Relaxed structures: Cu(111) on S-ended Ti2SC(0001) (211 MAX structure)

The metal film is strained to fit the substrate, and the learned potential PET-MAD placed it. DFT then relaxed the substrate's upper half and the film's two nearest planes, with the rest of the film rigid.

The substrate's slab alone (14 C, 14 S and 28 Ti atoms), relaxed in r2SCAN+rVV10:
56
Lattice="-1.5977 8.302 0 -7.9886 2.7673 0 0 0 28.8347" pbc="T T F"
Ti -1.598 0.923 5.5
Ti -6.391 3.69 5.5
Ti -3.196 3.69 5.5
Ti -7.989 6.457 5.5
Ti -4.794 6.457 5.5
Ti -1.598 6.458 5.5
Ti -6.391 9.225 5.5
C 0 0 6.503
C -4.793 2.768 6.503
C -1.598 2.768 6.503
C -6.391 5.535 6.503
C -3.195 5.535 6.503
C -7.989 8.302 6.503
C -4.793 8.302 6.503
Ti -3.195 1.845 7.686
Ti -7.988 4.612 7.686
Ti -4.793 4.612 7.686
Ti -1.598 4.612 7.686
Ti -6.391 7.38 7.686
Ti -3.195 7.38 7.686
Ti -7.988 10.147 7.686
S -1.598 0.922 9.363
S -6.391 3.69 9.363
S -3.195 3.69 9.363
S -7.989 6.457 9.363
S -4.793 6.457 9.363
S -1.598 6.457 9.363
S -6.391 9.224 9.363
Ti -3.195 1.845 11.053
Ti -7.989 4.612 11.053
Ti -4.793 4.612 11.053
Ti -1.598 4.612 11.053
Ti -6.391 7.38 11.053
Ti -3.195 7.38 11.053
Ti -7.989 10.147 11.053
C 0 0 12.146
C -4.793 2.767 12.146
C -1.598 2.767 12.146
C -6.391 5.535 12.146
C -3.196 5.535 12.146
C -7.989 8.302 12.146
C -4.793 8.302 12.146
Ti -1.599 0.922 13.4
Ti -6.392 3.69 13.4
Ti -3.196 3.69 13.4
Ti -7.99 6.457 13.4
Ti -4.794 6.457 13.4
Ti -1.599 6.457 13.4
Ti -6.392 9.224 13.4
S -3.196 1.845 14.904
S -7.989 4.612 14.904
S -4.793 4.612 14.904
S -1.598 4.612 14.904
S -6.391 7.38 14.904
S -3.196 7.38 14.904
S -7.989 10.147 14.904

The strained film alone (48 Cu atoms), relaxed in r2SCAN+rVV10:
48
Lattice="-1.5977 8.302 0 -7.9886 2.7673 0 0 0 28.8347" pbc="T T F"
Cu -1.503 1.006 17.134
Cu -5.498 2.389 17.134
Cu -3.101 2.85 17.134
Cu -0.704 3.312 17.134
Cu -7.095 4.234 17.134
Cu -4.699 4.695 17.134
Cu -2.302 5.157 17.134
Cu -6.296 6.54 17.134
Cu -3.9 7.001 17.134
Cu -1.503 7.463 17.134
Cu -7.894 8.385 17.134
Cu -5.497 8.846 17.134
Cu -2.835 1.468 19.222
Cu -0.439 1.929 19.222
Cu -6.83 2.852 19.222
Cu -4.433 3.313 19.222
Cu -2.036 3.774 19.222
Cu -6.031 5.158 19.222
Cu -3.634 5.619 19.222
Cu -1.238 6.08 19.222
Cu -7.628 7.003 19.222
Cu -5.232 7.464 19.222
Cu -2.835 7.925 19.222
Cu -6.83 9.309 19.222
Cu -0.172 0.548 21.312
Cu -4.167 1.932 21.312
Cu -1.77 2.393 21.312
Cu -5.764 3.776 21.312
Cu -3.368 4.238 21.312
Cu -0.971 4.699 21.312
Cu -7.362 5.621 21.312
Cu -4.966 6.083 21.312
Cu -2.569 6.544 21.312
Cu -6.563 7.927 21.312
Cu -4.167 8.389 21.312
Cu -8.161 9.772 21.312
Cu -1.504 1.009 23.368
Cu -5.498 2.393 23.368
Cu -3.102 2.854 23.368
Cu -0.705 3.315 23.368
Cu -7.096 4.238 23.368
Cu -4.699 4.699 23.368
Cu -2.303 5.16 23.368
Cu -6.297 6.544 23.368
Cu -3.9 7.005 23.368
Cu -1.504 7.466 23.368
Cu -7.895 8.389 23.368
Cu -5.498 8.85 23.368
